Relaxed point defects in Ag2ZnSnS4 (I-4)

Each is one defect in a periodic cell, named by the atoms that it adds and removes. Nearby atoms may have rearranged, and its site needn't be the most stable one. Unless it was free, the lattice is the bulk crystal's, which may come from another functional.

One S vacancy (Ag12S23Sn6Zn6, charge +1, atomic moments summing to 0.7 μB), relaxed in r2SCAN+rVV10:
47
Lattice="2.8972 -8.6915 -5.3898 2.8972 8.6915 -5.3898 8.6915 -2.8972 5.3898" pbc="T T T"
Ag 5.874 -2.871 -8.173
Sn 8.556 0.213 -7.947
S 10.187 -1.278 -6.81
S 7.225 -4.469 -6.715
S 4.358 -1.366 -6.729
S 4.359 4.498 -6.67
Ag 8.736 -2.821 -5.516
Zn 5.904 -5.88 -5.445
Zn 11.581 -0.076 -5.439
Ag 2.942 8.632 -5.384
Ag 2.934 -3.009 -5.324
Zn 5.328 -0.3 -4.997
S 7.152 -7.307 -4.158
S 4.626 -4.452 -4.095
S 10.253 -4.326 -4.105
S 12.918 -1.461 -4.089
S 7.076 -1.426 -4.111
S 10.291 1.367 -4.086
S 4.407 1.527 -4.113
S 7.036 4.346 -4.148
S 4.557 7.26 -4.062
Ag 2.633 -5.419 -3.086
Ag 8.724 -5.901 -2.838
Ag 8.645 5.747 -2.769
Sn 5.862 -2.96 -2.654
Sn 11.562 -2.887 -2.679
Ag 2.93 -0.011 -2.715
Ag 8.649 0.001 -2.724
Sn 5.805 2.892 -2.665
Sn 11.558 2.9 -2.674
S 7.42 -4.248 -1.361
S 10.101 -7.402 -1.294
S 4.361 -1.62 -1.327
S 10.083 -1.576 -1.311
S 1.492 1.565 -1.304
S 7.297 1.592 -1.296
S 10.075 4.221 -1.308
Ag 11.461 0.083 -0.053
Zn 8.745 -2.911 0.034
Zn 2.878 -2.835 -0.02
Ag 5.875 -0.045 -0.029
Zn 8.68 2.928 0.04
Ag 6.103 -5.448 0.346
S 10.028 -4.359 1.32
S 7.409 -1.515 1.322
S 9.969 1.521 1.355
Sn 8.702 -0.012 2.723

One S vacancy (Ag12S23Sn6Zn6, charge -1, atomic moments summing to 0.7 μB), loosely relaxed in r2SCAN+rVV10:
47
Lattice="2.8972 -8.6915 -5.3898 2.8972 8.6915 -5.3898 8.6915 -2.8972 5.3898" pbc="T T T"
Ag 5.775 -2.795 -8.141
Sn 8.59 0.271 -7.731
S 10.405 -1.256 -6.908
S 7.184 -4.462 -6.693
S 4.171 -1.339 -6.697
S 4.358 4.489 -6.578
Ag 8.724 -2.741 -5.641
Zn 5.865 -5.822 -5.307
S 7.51 -0.447 -5.276
Zn 5.346 -0.008 -5.263
Zn 5.808 5.856 -5.291
Ag 2.997 8.5 -5.292
Ag 3.023 -3.138 -5.159
Ag 8.902 2.91 -5.15
S 10.183 -4.317 -4.204
S 7.013 4.161 -4.178
S 7.156 -7.263 -4.104
S 12.975 -1.474 -4.035
S 10.373 1.266 -3.986
S 4.216 1.428 -3.966
S 4.714 -4.411 -3.896
S 4.624 7.251 -3.886
Ag 2.794 -5.532 -2.906
Ag 8.372 -0.216 -2.918
Ag 8.647 -5.794 -2.756
Sn 11.48 -2.886 -2.753
Sn 6.164 -2.621 -2.79
Sn 11.618 2.856 -2.668
Sn 5.714 2.825 -2.636
Ag 2.829 -0.124 -2.396
S 9.963 -1.581 -1.402
S 10.148 -7.329 -1.293
S 7.243 1.494 -1.326
S 10.094 4.182 -1.328
S 7.299 -4.263 -1.245
S 4.367 -1.715 -1.25
S 1.433 1.616 -1.187
Zn 8.778 -8.769 -0.059
Ag 11.411 0.003 -0.085
Zn 8.737 -3.009 0.012
Zn 8.639 2.886 -0.027
Ag 5.75 -0.125 0.076
S 7.475 -1.532 1.31
S 9.955 1.525 1.342
S 10.077 -4.376 1.359
Ag 5.752 -3.062 2.487
Sn 8.693 -0.011 2.738

One Zn vacancy (Ag12S24Sn6Zn5, charge -1, atomic moments summing to 0.8 μB), relaxed in r2SCAN+rVV10:
47
Lattice="2.8972 -8.6915 -5.3898 2.8972 8.6915 -5.3898 8.6915 -2.8972 5.3898" pbc="T T T"
Ag 5.811 0.015 -10.731
Ag 5.696 -2.767 -7.998
Ag 5.887 2.82 -8.006
S 7.208 -4.426 -6.697
S 10.17 -1.301 -6.712
S 4.366 4.452 -6.688
S 4.426 -1.153 -6.58
S 7.139 1.155 -6.642
Ag 3.005 -2.87 -5.503
Ag 8.617 2.779 -5.511
Zn 5.817 -5.763 -5.401
Zn 11.575 -0.022 -5.376
Zn 5.804 5.77 -5.379
Ag 8.617 -2.777 -5.284
Ag 2.916 2.823 -5.282
S 4.615 1.372 -4.2
S 7.126 -7.217 -4.122
S 4.481 -4.398 -4.062
S 10.251 -4.351 -4.125
S 6.968 -1.33 -4.125
S 10.273 1.426 -4.084
S 7.116 4.352 -4.088
S 4.512 7.196 -4.073
S 12.877 -1.414 -4.043
Ag 8.654 -0.091 -2.773
Ag 3.004 0.096 -2.793
Sn 5.772 -8.636 -2.679
Ag 8.692 -5.78 -2.703
Sn 11.618 -2.97 -2.65
Sn 5.835 -2.873 -2.72
Sn 5.712 2.89 -2.742
Ag 8.681 5.788 -2.708
S 7.27 1.607 -1.367
S 10.112 -7.389 -1.29
S 7.251 -4.231 -1.263
S 4.288 -1.617 -1.331
S 10.094 -1.592 -1.316
S 1.499 1.585 -1.316
S 10.121 4.206 -1.294
Ag 5.809 -0.017 -0.079
Zn 8.711 -2.92 0.011
Zn 8.652 2.896 -0.021
S 10.043 -4.331 1.311
S 7.395 -1.479 1.298
S 9.997 1.507 1.31
Sn 8.707 -5.794 2.7
Sn 8.7 0.004 2.697

One Sn vacancy (Ag12S24Sn5Zn6, charge -3, atomic moments summing to 0.7 μB), relaxed in r2SCAN+rVV10:
47
Lattice="2.8972 -8.6915 -5.3898 2.8972 8.6915 -5.3898 8.6915 -2.8972 5.3898" pbc="T T T"
Sn 8.685 -0.008 -8.064
Ag 6.014 -3.042 -7.914
Ag 5.751 2.863 -7.947
S 4.42 -1.349 -6.764
S 10.186 -1.342 -6.704
S 7.236 1.261 -6.629
S 4.337 4.528 -6.626
Ag 8.541 -2.987 -5.558
Zn 5.841 -5.647 -5.416
Ag 2.912 -2.874 -5.39
Zn 11.563 -0.009 -5.4
Zn 5.645 0.054 -5.3
Zn 5.941 5.745 -5.293
Ag 3.006 2.76 -5.229
Ag 8.544 3.029 -5.249
S 10.302 -4.355 -4.156
S 7.059 -7.242 -4.109
S 7.09 -1.433 -4.107
S 12.889 -1.412 -4.067
S 10.276 1.436 -4.119
S 4.495 7.206 -4.083
S 4.434 -4.392 -3.999
S 4.692 1.531 -3.964
S 6.932 4.299 -3.937
Ag 2.982 0.162 -2.916
Ag 8.689 -5.791 -2.795
Sn 5.776 -2.859 -2.68
Sn 11.575 -2.932 -2.698
Sn 11.577 2.891 -2.679
Ag 8.582 0.077 -2.608
S 7.201 1.702 -1.405
S 4.434 3.967 -1.369
S 10.11 -7.388 -1.327
S 7.269 -4.213 -1.322
S 10.103 -1.563 -1.332
S 4.265 -1.538 -1.341
S 1.475 1.601 -1.273
S 10.084 4.204 -1.315
Ag 5.898 0.067 -0.137
Zn 8.637 2.766 -0.082
Zn 8.677 -2.876 -0.024
Ag 11.591 5.761 -0.02
S 9.984 -4.28 1.322
S 7.38 -1.459 1.307
S 10.054 1.507 1.325
Ag 5.744 -2.998 2.467
Sn 8.745 0.007 2.685

One interstitial S atom (Ag12S25Sn6Zn6, charge -1, atomic moments summing to 0.7 μB), loosely relaxed in r2SCAN+rVV10:
49
Lattice="2.8972 -8.6915 -5.3898 2.8972 8.6915 -5.3898 8.6915 -2.8972 5.3898" pbc="T T T"
Ag 5.539 -3.113 -8.23
Sn 8.641 0.004 -8.05
S 4.642 4.42 -6.933
S 7.163 -4.474 -6.753
S 4.361 -1.4 -6.664
S 7.16 1.289 -6.646
S 10.05 -1.213 -6.518
Ag 3.157 2.752 -5.674
Zn 5.782 -0.089 -5.358
Zn 5.754 5.764 -5.438
Zn 5.928 -5.885 -5.335
Ag 8.614 -2.971 -5.341
Ag 8.683 2.803 -5.269
Zn 11.546 0.052 -5.182
S 4.586 -4.369 -4.164
S 10.278 -4.424 -4.094
S 12.866 -1.511 -4.088
S 4.477 1.366 -4.083
S 7.097 4.423 -4.105
S 7.174 -7.245 -3.973
S 7.113 -1.424 -3.99
S 4.465 7.172 -4.043
S 10.232 1.414 -3.856
Ag 3.056 -5.952 -2.931
Sn 5.769 2.924 -2.756
Sn 11.583 -2.971 -2.674
Ag 2.696 0.158 -2.744
Ag 8.816 -5.841 -2.627
Sn 5.774 -2.927 -2.65
Ag 8.625 -0.001 -2.493
Sn 12.202 -7.934 -2.251
Sn 11.457 2.881 -2.322
S 9.893 4.648 -1.664
S 4.179 -1.594 -1.439
S 7.204 -4.348 -1.334
S 10.097 -1.743 -1.27
S 7.163 1.7 -1.259
S 10.043 -7.422 -1.153
S 1.458 1.623 -1.129
Zn 8.701 3.199 -0.26
Ag 5.571 -0.068 -0.083
Ag 11.568 5.637 -0.068
Zn 8.646 -3.128 0.014
Ag 11.45 -5.768 0.172
S 10.593 2.053 0.264
S 8.675 0.022 0.918
S 7.317 -1.559 1.06
S 9.872 -4.374 1.489
Ag 5.503 -2.415 2.524

One interstitial Sn atom (Ag12S24Sn7Zn6, charge +3, atomic moments summing to 0.8 μB), loosely relaxed in r2SCAN+rVV10:
49
Lattice="2.8972 -8.6915 -5.3898 2.8972 8.6915 -5.3898 8.6915 -2.8972 5.3898" pbc="T T T"
Ag 5.889 -0.055 -10.541
Ag 5.579 -3.033 -8.118
Sn 8.611 -0.069 -7.953
S 7.199 -4.443 -6.69
S 10.174 -1.356 -6.653
S 4.402 -1.315 -6.685
S 7.15 1.326 -6.684
S 4.348 4.485 -6.675
Ag 2.969 -3.011 -5.501
Zn 5.772 0.023 -5.364
Zn 11.563 -0.041 -5.37
Ag 8.663 2.808 -5.37
Zn 5.874 -5.747 -5.338
Ag 8.569 -2.808 -5.329
Zn 5.752 5.755 -5.341
S 10.465 -4.251 -4.258
S 4.52 -4.38 -4.062
S 12.963 -1.374 -4.088
S 10.316 1.43 -4.11
S 4.431 1.462 -4.126
S 7.108 4.346 -4.097
S 7.091 -7.235 -3.957
S 7.056 -1.343 -3.992
S 4.481 7.077 -3.932
Sn 9.96 -6.99 -3.848
Ag 8.254 -4.904 -3.26
Ag 2.933 -0.073 -2.861
Ag 2.898 -5.713 -2.688
Ag 8.734 0.055 -2.717
Sn 5.726 2.931 -2.739
Sn 5.703 -2.822 -2.641
Sn 11.707 -2.805 -2.637
S 10.087 -1.583 -1.353
S 10.34 4.4 -1.448
S 10.3 -7.635 -1.327
S 4.205 -1.566 -1.254
S 7.284 1.622 -1.34
S 7.147 -4.169 -1.231
S 1.765 1.328 -1.092
Zn 8.746 3.189 -0.541
Zn 8.769 -2.982 -0.085
Ag 11.529 0.055 -0.046
Ag 5.628 -0.392 0.348
S 10.105 -4.385 1.162
S 9.787 1.359 1.32
S 7.536 -1.605 1.351
Sn 8.797 -5.794 2.603
Ag 5.727 -2.869 2.624
Sn 9.013 -0.406 2.871

One interstitial Sn atom (Ag12S24Sn7Zn6, charge +1, atomic moments summing to 0.6 μB), relaxed in r2SCAN+rVV10:
49
Lattice="2.8972 -8.6915 -5.3898 2.8972 8.6915 -5.3898 8.6915 -2.8972 5.3898" pbc="T T T"
Ag 5.838 -3.045 -7.956
Sn 8.57 -0.17 -8.024
S 4.459 -1.355 -6.665
S 10.198 -1.374 -6.723
S 7.175 1.225 -6.667
S 4.402 4.416 -6.698
S 7.298 -4.595 -6.608
Zn 5.726 -5.829 -5.452
Ag 8.524 -2.762 -5.46
Zn 5.732 5.74 -5.351
Ag 2.906 8.658 -5.404
Zn 11.533 -0.14 -5.277
Zn 5.787 -0.032 -5.31
Ag 8.644 2.745 -5.347
S 10.731 -3.969 -4.48
S 6.864 -7.417 -4.153
S 4.52 -4.346 -4.159
S 4.479 1.408 -4.076
S 10.289 1.37 -4.069
S 7.102 4.334 -4.101
S 4.379 7.094 -4.062
S 7.087 -1.391 -3.957
S 13.104 -1.297 -4.042
Sn 9.326 -6.767 -3.526
Ag 8.792 -4.169 -2.992
Ag 2.84 0.027 -2.758
Sn 5.682 -2.874 -2.66
Sn 11.856 -2.804 -2.677
Sn 5.834 2.841 -2.7
Ag 8.694 5.703 -2.715
Ag 3.087 -5.696 -2.637
Ag 8.771 -0.006 -2.639
S 1.435 1.574 -1.362
S 10.21 4.161 -1.389
S 7.137 -4.227 -1.261
S 10.156 -1.695 -1.344
S 4.161 -1.6 -1.32
S 7.3 1.536 -1.274
S 10.099 -7.522 -1.109
Ag 11.598 -5.818 -0.12
Ag 11.571 -0.052 -0.054
Zn 8.885 2.804 -0.096
Zn 8.731 -3.002 -0.016
Ag 5.789 -0.223 -0.045
S 10.067 -4.379 1.246
S 7.399 -1.658 1.263
S 10.112 1.454 1.31
Sn 8.784 -5.855 2.646
Sn 8.651 -0.038 2.598

S in place of one Zn atom (Ag12S25Sn6Zn5, charge +1, atomic moments summing to 0.7 μB), loosely relaxed in r2SCAN+rVV10:
48
Lattice="2.8972 -8.6915 -5.3898 2.8972 8.6915 -5.3898 8.6915 -2.8972 5.3898" pbc="T T T"
Ag 5.741 -2.651 -7.959
S 7.427 1.462 -6.939
S 7.177 -4.506 -6.816
S 10.202 -1.345 -6.735
S 4.397 4.44 -6.689
S 4.208 -1.142 -6.441
S 5.293 0.401 -5.559
Ag 8.652 -2.951 -5.486
Zn 5.891 -5.842 -5.408
Zn 11.591 -0.043 -5.413
Ag 8.799 2.794 -5.363
Zn 5.808 5.759 -5.391
Ag 2.915 8.623 -5.361
Ag 2.825 -3.1 -5.214
S 7.275 -7.264 -4.237
S 7.126 4.294 -4.153
S 4.629 -4.378 -4.138
S 10.253 -4.366 -4.095
S 7.208 -1.483 -4.09
S 12.922 -1.433 -4.081
S 4.544 7.189 -4.069
S 10.308 1.322 -4.035
S 4.156 1.403 -4.008
Sn 5.935 -8.661 -2.791
Ag 2.935 -5.714 -2.794
Ag 8.662 -5.797 -2.732
Sn 5.928 -2.928 -2.7
Sn 11.472 -2.796 -2.748
Ag 8.66 -0.08 -2.686
Sn 11.575 2.842 -2.667
Sn 5.826 2.889 -2.722
Ag 2.788 -0.133 -2.501
S 10.079 -7.386 -1.314
S 4.366 -1.681 -1.326
S 7.298 1.596 -1.34
S 10.111 4.194 -1.312
S 7.328 -4.255 -1.249
S 10.102 -1.548 -1.224
S 1.465 1.593 -1.249
Ag 5.919 -0.131 -0.12
Zn 8.709 -2.931 0.037
Ag 11.457 0.191 0.043
Zn 8.685 2.922 -0.003
S 9.998 -4.365 1.343
S 7.438 -1.497 1.332
S 9.974 1.632 1.454
Ag 5.789 -2.943 2.635
Sn 8.698 0.004 2.732

S in place of one Sn atom (Ag12S25Sn5Zn6, charge +1, atomic moments summing to 0.7 μB), loosely relaxed in r2SCAN+rVV10:
48
Lattice="2.8972 -8.6915 -5.3898 2.8972 8.6915 -5.3898 8.6915 -2.8972 5.3898" pbc="T T T"
Ag 5.763 -2.953 -8.039
Sn 8.67 -0.029 -8.041
S 7.216 1.359 -6.69
S 4.393 -1.253 -6.606
S 10.134 -1.33 -6.625
S 4.352 4.507 -6.647
Ag 8.594 -3.067 -5.55
Zn 5.789 -5.901 -5.361
Ag 2.898 -2.913 -5.387
Zn 5.915 0.005 -5.368
Zn 11.598 -0.033 -5.351
Ag 3.052 2.824 -5.211
S 7.286 4.458 -4.38
S 7.107 -7.274 -4.06
S 4.544 -4.394 -4.125
S 10.274 -4.347 -4.056
S 7.174 -1.466 -4.101
S 12.931 -1.441 -4.077
S 10.271 1.356 -4.023
S 4.479 7.167 -4.048
S 4.677 1.488 -3.784
Ag 8.669 -5.807 -2.718
Ag 2.874 -5.731 -2.721
Sn 5.801 -2.9 -2.703
Sn 11.6 -2.867 -2.663
Ag 2.788 0.059 -2.735
Sn 11.563 2.885 -2.67
Ag 8.648 -0.025 -2.644
S 5.782 2.821 -2.595
S 4.292 -1.521 -1.429
S 7.025 1.705 -1.369
S 4.353 3.953 -1.413
S 10.015 4.255 -1.409
S 10.068 -7.371 -1.275
S 7.324 -4.162 -1.32
S 1.405 1.599 -1.299
S 10.181 -1.532 -1.214
Zn 2.934 -2.827 -0.052
Ag 5.952 -5.803 -0.049
Zn 8.719 -2.875 0.014
Ag 5.788 -0.052 -0.02
Zn 8.714 3.009 -0.002
Ag 11.57 5.697 -0.024
S 9.951 1.482 1.244
S 9.975 -4.339 1.301
S 7.39 -1.455 1.289
Ag 5.634 -2.804 2.53
Sn 8.643 0.041 2.704

Ag in place of one S atom (Ag13S23Sn6Zn6, charge +1), relaxed in r2SCAN+rVV10:
48
Lattice="2.8972 -8.6915 -5.3898 2.8972 8.6915 -5.3898 8.6915 -2.8972 5.3898" pbc="T T T"
Ag 5.886 -2.92 -8.204
Sn 8.441 0.285 -7.8
S 4.303 -1.483 -6.763
S 10.097 -1.246 -6.755
S 7.194 -4.549 -6.745
S 4.379 4.58 -6.626
Ag 6.786 1.7 -6.119
Ag 8.727 -2.941 -5.533
Zn 5.851 -5.906 -5.398
Zn 11.589 -0.097 -5.441
Ag 2.872 -3.06 -5.298
Zn 5.452 -0.464 -5.135
S 4.667 1.546 -4.379
S 7.049 4.336 -4.209
S 4.568 -4.461 -4.067
S 10.276 -4.39 -4.137
S 7.122 -1.519 -4.08
S 12.94 -1.473 -4.089
S 10.355 1.374 -4.07
S 7.045 -7.273 -4.013
S 4.527 7.341 -3.979
Ag 2.663 -5.526 -2.906
Ag 3.097 0.083 -2.896
Ag 8.773 -5.923 -2.804
Sn 11.576 -2.937 -2.722
Ag 8.659 0.013 -2.746
Sn 5.851 2.885 -2.668
Sn 5.834 -2.988 -2.624
S 7.428 -4.248 -1.353
S 4.347 -1.564 -1.36
S 10.116 -1.596 -1.362
S 1.577 1.522 -1.404
S 10.066 4.26 -1.368
S 10.132 -7.467 -1.311
S 7.266 1.536 -1.283
Ag 0.066 -0.024 -0.06
Ag 11.47 0.063 -0.097
Zn 8.765 -2.895 0.002
Zn 2.871 -2.701 0.037
Zn 8.714 2.906 -0.039
Ag 5.745 -0.034 0.125
Ag 6.1 -5.518 0.296
S 10.063 -4.317 1.305
S 7.42 -1.524 1.285
S 9.983 1.496 1.303
Ag 5.667 -2.859 2.61
Sn 8.701 -5.743 2.703
Sn 8.727 -0.047 2.681

Ag in place of one S atom (Ag13S23Sn6Zn6, charge -1), relaxed in r2SCAN+rVV10:
48
Lattice="2.8972 -8.6915 -5.3898 2.8972 8.6915 -5.3898 8.6915 -2.8972 5.3898" pbc="T T T"
Ag 5.874 -2.765 -8.136
S 10.207 -1.282 -6.876
S 4.238 -1.352 -6.686
S 7.164 -4.396 -6.629
S 4.433 4.38 -6.604
Ag 7.273 1.648 -6.184
Zn 11.581 -0.113 -5.472
Zn 5.843 -5.882 -5.376
Ag 8.462 -2.543 -5.434
Ag 2.956 8.585 -5.346
Ag 3.072 -3.173 -5.21
Zn 5.14 -0.014 -5.087
S 7.272 -0.372 -4.683
Ag 9.065 3.215 -4.717
S 7.298 -7.337 -4.321
S 10.119 -4.267 -4.204
S 12.894 -1.518 -4.079
S 6.976 4.216 -4.123
S 4.652 7.213 -4.097
S 4.641 -4.601 -3.925
S 10.397 1.243 -3.936
S 4.094 1.613 -3.949
Sn 6.359 -2.978 -2.938
Ag 8.716 -5.929 -2.78
Ag 2.836 -5.799 -2.808
Ag 8.642 5.69 -2.778
Sn 5.751 -8.386 -2.705
Sn 11.478 -2.94 -2.733
Ag 8.585 -0.127 -2.572
Sn 11.695 2.802 -2.639
Sn 5.672 2.876 -2.581
Ag 3.071 -0.21 -2.485
S 4.542 -1.907 -1.443
S 10.151 -7.443 -1.276
S 10.045 -1.665 -1.267
S 1.509 1.508 -1.301
S 7.231 1.597 -1.266
S 10.136 4.141 -1.337
S 7.416 -4.487 -1.169
Zn 2.994 -2.848 -0.074
Ag 5.89 -0.317 -0.124
Ag 11.289 0.177 -0.089
Zn 8.61 2.962 0.011
Zn 8.783 -3.134 0.054
S 7.506 -1.615 1.311
S 10.162 -4.445 1.403
S 9.897 1.608 1.417
Sn 8.715 -0.074 2.727

Ag in place of one S atom (Ag13S23Sn6Zn6, charge -3), relaxed in r2SCAN+rVV10:
48
Lattice="2.8972 -8.6915 -5.3898 2.8972 8.6915 -5.3898 8.6915 -2.8972 5.3898" pbc="T T T"
Ag 5.806 -2.723 -8.106
Ag 6.158 2.17 -7.614
S 10.288 -1.399 -7.048
S 4.2 -1.247 -6.704
S 7.137 -4.383 -6.631
S 4.773 4.114 -6.634
Ag 7.828 1.081 -5.78
Zn 5.378 0.447 -5.587
Ag 8.571 -2.503 -5.543
Zn 5.787 -5.808 -5.366
Zn 5.816 5.715 -5.419
Ag 2.904 -8.534 -5.242
Ag 3.005 -3.073 -5.156
S 9.927 1.193 -4.49
S 6.858 -0.969 -4.413
S 7.28 -7.251 -4.347
S 10.078 -4.245 -4.177
S 4.548 7.221 -4.17
S 12.824 -1.284 -4
S 4.369 -4.774 -3.895
S 4.166 1.498 -3.891
S 7.004 4.451 -3.832
Sn 5.971 -3.022 -2.928
Sn 5.782 -8.475 -2.792
Sn 11.465 -2.853 -2.776
Ag 8.665 -5.878 -2.736
Ag 8.585 -0.148 -2.73
Sn 11.59 2.503 -2.639
Sn 5.661 2.891 -2.604
Ag 2.927 -0.281 -2.542
S 10.131 -7.407 -1.304
S 4.46 -1.814 -1.302
S 10.082 -1.535 -1.287
S 1.517 1.558 -1.345
S 7.309 1.65 -1.341
S 7.416 -4.29 -1.231
S 10.247 4.205 -1.111
Zn 8.59 -8.798 -0.204
Ag 5.947 -0.165 -0.184
Ag 11.526 0.222 -0.031
Zn 8.619 3.065 -0.009
Zn 8.852 -3.021 0.05
Ag 6.062 -5.204 0.567
S 7.515 -1.51 1.265
S 9.915 1.603 1.346
S 10.054 -4.427 1.38
Ag 6.117 -3.072 2.699
Sn 8.728 -0.007 2.706

Ag in place of one S atom (Ag13S23Sn6Zn6, charge -2, atomic moments summing to 0.7 μB), loosely relaxed in r2SCAN+rVV10:
48
Lattice="2.8972 -8.6915 -5.3898 2.8972 8.6915 -5.3898 8.6915 -2.8972 5.3898" pbc="T T T"
Ag 5.828 0.166 -10.571
Ag 5.773 -2.762 -8.128
Ag 6.212 2.119 -7.506
S 10.269 -1.408 -6.973
S 7.175 -4.403 -6.682
S 4.216 -1.294 -6.692
S 4.797 4.116 -6.737
Ag 7.858 1.07 -5.669
Zn 11.522 -0.119 -5.554
Ag 8.653 -2.621 -5.492
Zn 5.452 0.309 -5.534
Zn 5.835 -5.774 -5.383
Ag 2.933 3.092 -5.437
Zn 5.769 5.668 -5.422
Ag 2.954 -3.059 -5.19
S 10.006 1.292 -4.499
S 7.218 -7.258 -4.284
S 6.806 -1.352 -4.262
S 4.54 7.18 -4.167
S 10.131 -4.284 -4.122
S 12.866 -1.263 -3.956
S 4.439 -4.655 -3.896
S 4.228 1.436 -3.898
S 7.038 4.429 -3.895
Ag 8.577 -0.108 -2.886
Ag 8.694 -5.92 -2.762
Sn 5.755 -2.96 -2.755
Sn 11.511 -2.849 -2.753
Sn 5.736 -8.541 -2.735
Ag 2.763 -0.218 -2.623
Sn 11.527 2.577 -2.568
Sn 5.707 2.87 -2.64
S 7.419 -4.137 -1.42
S 7.344 1.629 -1.365
S 10.133 -7.418 -1.305
S 4.353 -1.678 -1.264
S 10.101 -1.47 -1.347
S 1.498 1.602 -1.3
S 10.204 4.297 -1.079
Ag 5.931 -0.083 -0.123
Zn 8.866 -2.913 -0.007
Zn 8.643 3.049 -0.007
Ag 6.089 -5.135 0.376
S 9.953 -4.435 1.304
S 7.488 -1.508 1.258
S 9.948 1.551 1.299
Ag 6.056 -3.061 2.668
Sn 8.727 -0.002 2.687

Ag in place of one S atom (Ag13S23Sn6Zn6, charge -4, atomic moments summing to 0.7 μB), loosely relaxed in r2SCAN+rVV10:
48
Lattice="2.8972 -8.6915 -5.3898 2.8972 8.6915 -5.3898 8.6915 -2.8972 5.3898" pbc="T T T"
Ag 5.795 0.257 -10.491
Ag 5.85 -2.653 -8.102
Ag 5.935 2.279 -7.584
S 10.389 -1.472 -7.095
S 4.137 -1.254 -6.71
S 7.1 -4.379 -6.592
S 4.669 4.334 -6.582
Ag 7.741 1.195 -5.905
Zn 5.334 0.544 -5.681
Ag 8.564 -2.389 -5.583
Zn 11.413 -0.085 -5.613
Zn 5.738 -5.861 -5.361
Ag 3.02 -3.096 -5.102
S 9.791 1.133 -4.572
S 7.325 -7.31 -4.456
S 6.777 -0.946 -4.519
S 10.025 -4.217 -4.203
S 4.6 7.283 -4.164
S 12.715 -1.236 -3.987
S 4.315 -4.858 -3.88
S 4.137 1.5 -3.856
S 6.986 4.505 -3.759
Sn 6.146 -3.189 -3.036
Sn 5.906 -8.49 -2.754
Ag 8.612 -5.939 -2.774
Sn 11.412 -2.855 -2.773
Ag 8.531 -0.31 -2.819
Sn 11.515 2.506 -2.621
Sn 5.626 2.912 -2.591
Ag 3.068 -0.38 -2.442
S 1.511 1.493 -1.371
S 7.383 1.699 -1.428
S 10.129 -7.42 -1.302
S 4.639 -1.947 -1.338
S 10.061 -1.526 -1.261
S 7.499 -4.387 -1.127
S 10.332 4.202 -0.981
Ag 6.052 -0.165 -0.36
Zn 2.995 -2.872 -0.009
Ag 11.526 0.255 -0.002
Zn 8.612 3.09 0.008
Zn 8.917 -3.074 0.102
Ag 5.982 -5.187 0.592
S 7.53 -1.511 1.245
S 9.902 1.627 1.394
S 10.098 -4.441 1.487
Ag 6.265 -3.16 2.724
Sn 8.727 -0.027 2.715

Ag in place of one Sn atom (Ag13S24Sn5Zn6, charge -2, atomic moments summing to 0.8 μB), relaxed in r2SCAN+rVV10:
48
Lattice="2.8972 -8.6915 -5.3898 2.8972 8.6915 -5.3898 8.6915 -2.8972 5.3898" pbc="T T T"
Sn 8.679 -0.034 -8.061
Ag 5.976 -3.03 -8.002
Ag 5.745 2.859 -7.984
S 4.406 -1.393 -6.783
S 10.188 -1.327 -6.68
S 7.209 1.248 -6.663
S 4.361 4.549 -6.68
S 7.236 -4.538 -6.542
Ag 2.906 -2.877 -5.386
Ag 8.64 -2.882 -5.375
Zn 5.661 0.002 -5.384
Zn 11.602 -0.018 -5.384
Ag 2.909 8.65 -5.406
Zn 5.782 -5.717 -5.338
S 4.412 1.39 -4.172
S 7.06 -7.246 -4.07
S 10.307 -4.372 -4.114
S 7.061 -1.368 -4.079
S 12.906 -1.435 -4.07
S 10.285 1.409 -4.116
S 7.158 4.379 -4.146
S 4.507 7.182 -4.094
S 4.42 -4.375 -3.988
Ag 8.71 -5.823 -2.767
Ag 2.898 0.054 -2.787
Sn 5.777 -2.853 -2.681
Sn 11.592 -2.932 -2.691
Ag 5.762 2.875 -2.731
Sn 11.561 2.9 -2.701
Ag 8.628 0.086 -2.647
S 7.309 -4.186 -1.367
S 10.084 -1.582 -1.365
S 10.122 -7.4 -1.312
S 4.303 -1.513 -1.326
S 1.483 1.595 -1.26
S 7.281 1.616 -1.261
S 10.091 4.206 -1.312
Ag 5.778 -5.767 -0.036
Zn 3.015 -2.915 0.026
Zn 8.681 -2.873 -0.026
Ag 5.86 0.036 -0.006
Ag 11.597 -0.015 -0.028
Zn 8.689 2.828 -0.016
S 9.964 -4.304 1.293
S 7.412 -1.474 1.329
S 10.058 1.5 1.339
Ag 5.75 -2.919 2.6
Sn 8.749 0.002 2.7

Zn in place of one S atom (Ag12S23Sn6Zn7, charge +2), relaxed in r2SCAN+rVV10:
48
Lattice="2.8972 -8.6915 -5.3898 2.8972 8.6915 -5.3898 8.6915 -2.8972 5.3898" pbc="T T T"
Ag 5.854 -2.927 -8.157
S 7.209 -4.518 -6.725
S 4.354 -1.416 -6.738
S 10.142 -1.292 -6.72
S 4.332 4.516 -6.626
Zn 7.103 1.892 -6.539
Ag 8.699 -2.915 -5.465
Zn 5.852 -5.902 -5.447
Zn 11.606 -0.049 -5.415
Ag 2.935 -3.041 -5.319
Zn 5.384 -0.382 -5.035
S 4.557 1.565 -4.305
S 7.025 4.365 -4.15
S 7.146 -7.273 -4.114
S 4.585 -4.491 -4.061
S 10.269 -4.366 -4.117
S 7.094 -1.475 -4.078
S 12.926 -1.448 -4.055
S 10.299 1.381 -4.087
S 4.507 7.282 -4.025
Ag 2.695 -5.516 -2.875
Ag 3.038 0.08 -2.863
Ag 8.761 -5.889 -2.78
Sn 11.564 -2.927 -2.69
Ag 8.675 -0.013 -2.719
Sn 5.816 2.864 -2.654
Ag 8.611 5.774 -2.736
Sn 5.751 -8.563 -2.616
Sn 5.837 -2.973 -2.629
S 4.315 -1.589 -1.365
S 1.537 1.52 -1.378
S 10.128 -7.433 -1.296
S 7.384 -4.274 -1.33
S 10.078 -1.621 -1.332
S 7.296 1.559 -1.3
S 10.089 4.239 -1.315
Ag 11.403 0.049 -0.064
Zn 8.738 -2.926 0.037
Zn 2.857 -2.783 -0.018
Ag 5.834 -0.067 -0.018
Ag 0.034 0.007 -0.018
Zn 8.695 2.914 0.001
Ag 5.993 -5.523 0.3
S 10.06 -4.351 1.306
S 7.392 -1.535 1.309
S 9.964 1.505 1.334
Sn 8.678 -5.759 2.697
Sn 8.704 -0.043 2.693
